Relaxed structures: Fm-3m K2SiF6(111) on R-3m Sr3V2O8(0001)

1 cell of K2SiF6(111) on 1 of Sr3V2O8(0001), with [1-10] along [1-210]; the film is strained by −0.2% and −0.2% in the plane and +0.4% along its normal. The learned potential PET-MAD placed the film on the substrate, for up to three pairs of terminations. DFT then relaxed up to 6 Å on each side of the interface, with the rest of the substrate held and the rest of the film rigid, and the same atoms of each slab alone.

The interface (24 F, 8 K, 24 O, 4 Si, 9 Sr and 6 V atoms), relaxed in r2SCAN+rVV10:
75
Lattice="5.5787 0 0 -2.7894 4.8313 0 0 0 50.4" pbc="T T F"
Sr 5.482 0.011 6.903
O 2.416 0.122 7.145
O 4.235 2.178 7.333
O 1.511 2.726 7.533
V 2.739 1.606 7.916
O -2.598 4.674 9.183
Sr -0.165 3.414 9.321
O 2.885 1.289 9.589
V 5.573 0.002 10.861
O -0.07 1.635 11.356
O 1.397 3.991 11.393
O -1.423 4.078 11.528
Sr 2.789 1.61 12.001
Sr 0 3.221 13.421
O 1.395 0.806 14.019
O 4.183 0.806 14.019
O 2.789 3.22 14.019
V 0 0 14.604
O 0 3.221 15.831
Sr 2.789 1.61 16.067
O 0 0 16.303
V 0 3.221 17.53
O 2.789 0.001 18.115
O 1.395 2.415 18.115
O 4.183 2.415 18.115
Sr 0 0 18.713
Sr 2.789 1.61 20.133
O 0.029 1.644 20.624
O -1.412 4.015 20.725
O 1.389 4.079 20.785
V -0.004 3.22 21.276
O 2.629 1.436 22.555
Sr 0.084 0.191 22.796
O -0.076 3.008 22.957
V 2.775 1.638 24.244
O 3.017 3.263 24.716
O 4.061 0.675 24.822
O 1.329 1.062 24.942
Sr -0.01 3.288 25.27
K -0.016 0.054 27.049
F -1.188 2.585 27.555
F 1.19 2.63 27.579
F -0.035 4.663 27.584
Si -0.019 3.285 28.591
F -0.007 1.891 29.527
F -1.24 3.951 29.533
F 1.16 3.988 29.557
K 2.767 1.671 29.712
K -0.022 3.278 32.017
F 1.625 0.898 32.179
F 4.004 1.064 32.177
F 2.671 3.042 32.18
Si 2.768 1.668 33.164
F 2.865 0.293 34.149
F 3.911 2.438 34.149
F 1.53 2.272 34.15
K -0.022 0.057 34.312
K 2.768 1.668 36.597
F -0.118 1.432 36.761
F 1.625 4.119 36.76
F -1.575 4.285 36.758
Si -0.022 0.057 37.745
F 4.319 0.662 38.731
F 1.122 0.827 38.729
F 2.865 3.514 38.73
K -0.022 3.278 38.892
K -0.025 0.052 41.185
F -1.215 2.571 41.404
F 1.175 2.595 41.404
F -0.04 4.656 41.406
Si -0.025 3.274 42.398
F -0.012 1.881 43.353
F -1.237 3.958 43.355
F 1.172 3.982 43.354
K 2.765 1.663 43.464

The strained slab of Fm-3m K2SiF6(111) alone (24 F, 8 K and 4 Si atoms), relaxed in r2SCAN+rVV10:
36
Lattice="5.5787 0 0 -2.7894 4.8313 0 0 0 30.24" pbc="T T F"
K -0.013 0.06 7.133
F -1.22 2.579 7.239
F 1.195 2.588 7.236
F -0.02 4.674 7.235
Si -0.014 3.281 8.19
F -0.007 1.9 9.189
F -1.212 3.967 9.188
F 1.181 3.978 9.185
K 2.777 1.67 9.392
K -0.009 3.277 11.684
F 1.638 0.897 11.846
F 4.016 1.062 11.844
F 2.684 3.041 11.847
Si 2.78 1.667 12.832
F 2.877 0.292 13.816
F 1.542 2.271 13.817
F 3.924 2.436 13.816
K -0.009 0.056 13.979
K 2.78 1.666 16.264
F -0.106 1.431 16.428
F 1.638 4.117 16.427
F -1.562 4.283 16.425
Si -0.009 0.056 17.412
F 4.332 0.66 18.398
F 1.135 0.826 18.396
F 2.877 3.513 18.397
K -0.009 3.277 18.559
K -0.012 0.05 20.852
F -1.202 2.57 21.071
F 1.188 2.593 21.071
F -0.027 4.654 21.073
Si -0.013 3.273 22.065
F 0 1.88 23.02
F -1.224 3.957 23.022
F 1.185 3.981 23.021
K 2.778 1.661 23.131
